Relaxed point defects in Ag2PbO2 (C2/c)

Each is one defect in a periodic cell, named by the atoms that it adds and removes. Nearby atoms may have rearranged, and its site needn't be the most stable one. Unless it was free, the lattice is the bulk crystal's, which may come from another functional.

One Ag vacancy (Ag23O24Pb12, charge -1), relaxed in r2SCAN+rVV10:
59
Lattice="-4.2136 8.6813 4.2807 -4.2136 -8.6813 4.2807 5.3196 -4.3406 8.5859" pbc="T T T"
Ag -2.103 0.005 2.135
Pb -3.159 -3.266 3.244
O -0.845 0.462 3.739
Ag 0.369 -4.32 4.303
Ag -1.923 2.169 4.282
O -3.027 -4.734 4.84
O 1.604 -0.426 4.792
O -3.005 3.875 4.822
Pb -5.156 -5.425 5.321
Pb -0.678 -1.075 5.365
Pb -5.285 3.232 5.406
O -2.972 -9.14 5.868
O 1.629 -4.8 5.897
O -2.941 -0.456 5.869
Ag -1.747 -4.371 6.395
Ag -4.03 -2.171 6.422
Ag -6.319 0.03 6.447
Ag 0.541 2.173 6.431
Ag -1.75 4.332 6.429
Ag -4.031 6.512 6.42
O -5.121 -3.885 6.973
O -0.523 0.467 6.974
O -5.091 4.803 6.974
Pb -2.783 -7.564 7.434
Pb 1.775 -3.24 7.502
Pb -2.908 1.092 7.516
O -0.494 -3.916 8.014
O -5.035 0.389 7.998
Ag 0.734 -8.677 8.573
Ag 3.021 -6.518 8.592
Ag -3.85 -4.336 8.569
Ag -1.554 -2.187 8.552
Ag 0.734 0.003 8.576
O 1.957 -4.786 9.111
O -2.599 -0.466 9.119
Pb -0.311 -5.444 9.647
Pb -4.904 -1.077 9.6
Pb -0.311 3.244 9.648
O 1.981 -9.15 10.186
O -2.591 -4.801 10.179
O 1.991 -0.467 10.175
Ag 0.89 -10.843 10.705
Ag -1.383 -8.658 10.698
Ag 0.925 -2.173 10.717
Ag -1.362 -0.015 10.731
Ag -3.638 2.167 10.722
O -4.728 0.473 11.239
O -0.157 -3.88 11.252
O -0.163 4.805 11.252
Pb -2.438 -3.234 11.781
Pb 2.15 1.075 11.785
O -0.146 -8.206 12.31
O -4.705 -3.893 12.317
O -0.133 0.432 12.356
Ag -5.766 -2.16 12.838
Ag 1.098 4.325 12.846
Ag -1.195 -6.49 12.878
Ag 1.104 -4.347 12.859
O -2.255 -4.761 13.415

One Ag vacancy (Ag23O24Pb12, charge +1), loosely relaxed in r2SCAN+rVV10:
59
Lattice="-4.2136 8.6813 4.2807 -4.2136 -8.6813 4.2807 5.3196 -4.3406 8.5859" pbc="T T T"
Ag 0.184 -2.17 2.145
Pb -2.888 -3.809 3.518
O -0.92 0.411 3.763
Ag -1.921 2.17 4.284
O -2.422 -6.022 4.578
O -2.924 3.929 4.803
O 1.584 -0.454 4.89
Pb -5.181 3.224 5.27
Pb -0.672 -1.138 5.358
O -3.103 -9.06 5.92
O -2.984 -0.448 5.907
Ag -1.587 -4.94 6.278
Ag -4.031 -2.169 6.425
Ag -1.659 4.403 6.408
O -5.077 -3.891 6.941
O -4.956 4.718 6.925
O 3.998 -3.789 6.972
O -0.495 0.495 6.952
Pb -2.599 1.14 7.423
Pb 1.678 -3.297 7.467
Pb -2.875 -7.57 7.575
O -0.64 -3.979 7.918
O -5.63 1.669 8.269
Ag -3.821 -4.332 8.548
Ag -1.685 -2.224 8.461
Ag -3.69 4.272 8.53
Ag -1.528 -10.82 8.572
Ag 0.738 -8.681 8.578
Ag 5.165 -4.274 8.622
Ag 0.737 0.002 8.577
O -2.645 -0.418 9.018
O 1.905 -4.827 9.106
Pb -5.17 -0.537 9.337
Pb -0.356 -5.47 9.628
Pb -0.205 3.293 9.684
O 2.07 -9.134 10.162
O -2.59 -4.756 10.186
O 1.968 -0.494 10.203
O -2.525 3.785 10.18
Ag 0.772 -10.732 10.647
Ag -3.626 -6.472 10.722
Ag 3.133 -4.403 10.745
Ag 0.886 -2.21 10.709
Ag -1.382 -0.038 10.658
Ag -1.357 -8.642 10.775
Ag -3.511 2.046 10.787
O -0.151 -3.925 11.248
O -4.808 0.449 11.275
Pb -2.385 -3.208 11.804
Pb 2.146 1.142 11.797
O -4.646 -3.855 12.328
O -0.111 0.452 12.265
O -0.097 -8.263 12.416
Ag 1.08 -4.35 12.885
Ag -1.211 2.14 12.861
Ag -1.057 -6.457 12.97
O -2.103 -4.703 13.513
Pb -0.14 -9.82 14.01
Ag -1.149 -3.748 15.153

One Ag vacancy (Ag23O24Pb12, atomic moments summing to 0.6 μB), loosely relaxed in r2SCAN+rVV10:
59
Lattice="-4.2136 8.6813 4.2807 -4.2136 -8.6813 4.2807 5.3196 -4.3406 8.5859" pbc="T T T"
O -0.75 -3.518 2.627
Pb -3.116 -3.181 3.207
Pb -3.127 5.417 3.263
O -0.938 0.396 3.821
Ag 0.421 -4.122 4.278
Ag -1.862 -6.459 4.351
Ag -4.244 0.015 4.373
Ag -1.901 2.163 4.351
O -2.925 -4.733 4.824
O 1.557 -0.415 4.871
O -2.88 3.904 4.918
Pb -5.216 -5.446 5.352
Pb -0.696 -1.106 5.451
Pb -5.131 3.356 5.565
Ag -4.129 7.048 5.785
O 1.615 -4.789 5.911
O -2.972 -0.45 5.983
Ag 0.537 -6.514 6.449
Ag -1.692 -4.34 6.459
Ag -4.026 -2.176 6.486
Ag -6.341 -0.041 6.536
Ag 0.561 2.174 6.464
Ag -1.653 4.399 6.517
O -5.051 -3.916 6.985
O -0.512 0.473 7.043
Pb -2.921 -7.88 7.265
Pb 1.788 -3.32 7.593
Pb -2.789 1.119 7.561
O -0.441 -3.905 8.08
O -5.078 0.471 8.135
Ag 0.755 -8.72 8.641
Ag -3.804 -4.393 8.589
Ag -1.511 -2.192 8.616
Ag 0.766 -0.014 8.624
Ag -1.52 -10.796 8.68
O 1.945 -4.893 9.158
O -2.61 -0.491 9.163
Pb -0.335 -5.48 9.694
Pb -4.765 -1.112 9.655
Pb -0.258 3.216 9.693
O -2.579 -4.787 10.233
O 2.036 -0.479 10.215
O 2.028 -9.156 10.265
Ag -1.361 -8.654 10.742
Ag 3.129 -4.355 10.785
Ag 0.956 -2.182 10.774
Ag -1.337 -0.083 10.785
Ag 1.095 -10.916 10.937
O -0.121 -3.901 11.29
O -4.714 0.416 11.281
O 0.023 4.705 11.484
Pb -2.374 -3.233 11.862
O 0.87 3.568 12.055
O -0.104 -8.213 12.355
O -4.644 -3.802 12.418
O -0.056 0.348 12.371
Ag -1.243 2.055 12.823
Ag -1.164 -6.507 12.925
O -2.238 -4.789 13.449
